Relaxed surfaces of CdTeInSb (Pmm2)

Miller indices refer to the conventional cell with roughly a = 4.6 Å, b = 4.6 Å, c = 6.5 Å. A slab's termination, or an adsorbate's site, needn't be the most stable one. Unless it was free, the lattice is the bulk crystal's, which may come from another functional.

A (100) slab (3 Cd, 3 In, 3 Sb and 3 Te atoms), relaxed in r2SCAN+rVV10 with the first 4 atoms held:
12
Lattice="4.6063 0 0 0 6.4773 0 0 0 26.0592" pbc="T T F"
In 2.303 3.373 11.862
Sb 0 4.935 11.862
Te 2.303 1.662 14.198
Cd 0 6.412 14.198
Sb 0 5.009 6.852
In 2.303 3.733 7.752
Cd 0 6.253 9.383
Te 2.303 1.58 9.618
Sb 0 4.876 16.504
In 2.303 3.321 16.577
Cd 0 0.451 18.293
Te 2.303 1.866 19

A (100) slab (6 Cd, 6 In, 6 Sb and 6 Te atoms), relaxed in r2SCAN+rVV10:
24
Lattice="4.6063 0 0 0 12.9545 0 0 0 28.3951" pbc="T T F"
Sb 0 5.055 6.815
In 2.303 3.876 7.739
Cd 0 6.464 9.315
Te 2.303 8.142 9.341
Te 2.303 1.654 9.593
Cd 0 0.158 10.195
Sb 0 4.915 11.705
In 2.303 9.539 11.715
In 2.303 3.384 12.023
Sb 0 11.112 12.004
Cd 0 6.26 14.121
Te 2.303 1.526 14.203
Te 2.303 8.003 14.192
Cd 0 12.737 14.274
Sb 0 4.635 16.392
In 2.303 9.861 16.372
In 2.303 3.062 16.68
Sb 0 11.393 16.69
Cd 0 6.635 18.2
Te 2.303 8.131 18.802
Te 2.303 1.664 19.054
Cd 0 12.941 19.08
In 2.303 10.354 20.656
Sb 0 11.532 21.58

A (112) slab (7 Cd, 7 In, 7 Sb and 7 Te atoms), relaxed in r2SCAN+rVV10 with the first 12 atoms held:
28
Lattice="6.5607 0 0 0.0925 9.2189 0 0 0 28.3491" pbc="T T F"
Cd 6.561 4.505 11.799
In 6.514 0.036 11.941
Sb 4.897 2.3 11.9
Te 4.944 6.886 11.876
Cd 3.234 2.171 14.104
Te 1.617 4.552 14.181
In 3.28 6.92 14.245
Sb 1.663 9.185 14.205
Cd 6.561 9.056 16.408
Te 4.851 2.218 16.485
Sb 4.897 6.851 16.509
In 6.514 4.586 16.55
Sb 4.794 6.887 6.791
Te 4.809 2.325 7.246
Cd 6.144 9.042 7.797
In 6.191 4.766 7.861
Cd 3.516 6.833 9.277
In 3.254 2.346 9.626
Te 1.756 9.152 9.609
Sb 1.738 4.688 9.654
Te 1.702 9.086 18.743
Sb 1.581 4.527 18.82
Cd 3.358 6.668 18.824
In 3.225 2.284 18.906
In 6.049 9.207 20.476
Cd 6.026 4.303 20.556
Te 4.855 6.821 21.244
Sb 4.515 2.145 21.414

A (001) slab (4 Cd, 4 In, 4 Sb and 4 Te atoms), relaxed in r2SCAN+rVV10 with the first 6 atoms held:
16
Lattice="6.5607 0 0 0.0925 6.56 0 0 0 27.3345" pbc="T T F"
Sb 1.663 1.64 12.19
Sb 4.99 4.92 12.19
Cd 0 0 13.667
Cd 3.327 3.28 13.667
Te 4.944 1.64 15.395
Te 1.71 4.92 15.395
Te 4.71 1.877 8.824
Te 1.943 4.683 8.824
Cd 0 0 8.903
In 3.28 0 10.64
In 0.046 3.28 10.64
In 3.28 0 17.194
In 0.046 3.28 17.194
Sb 1.403 1.384 18.781
Sb 5.25 5.176 18.781
Cd 3.327 3.28 18.937

A (100) slab (5 Cd, 5 In, 5 Sb and 5 Te atoms), relaxed in r2SCAN+rVV10 with the first 8 atoms held:
20
Lattice="4.6063 0 0 0 6.4773 0 0 0 35.4026" pbc="T T F"
Te 2.303 1.662 14.198
Cd 0 6.412 14.198
In 2.303 3.373 16.533
Sb 0 4.935 16.533
Te 2.303 1.662 18.869
Cd 0 6.412 18.869
In 2.303 3.373 21.205
Sb 0 4.935 21.205
Sb 0 5.031 6.836
In 2.303 3.782 7.78
Cd 0 6.333 9.331
Te 2.303 1.631 9.644
Sb 0 4.99 11.806
In 2.303 3.412 11.927
Te 2.303 1.67 23.547
Cd 0 6.411 23.54
In 2.303 3.333 25.929
Sb 0 4.886 25.855
Cd 0 0.457 27.643
Te 2.303 1.871 28.346
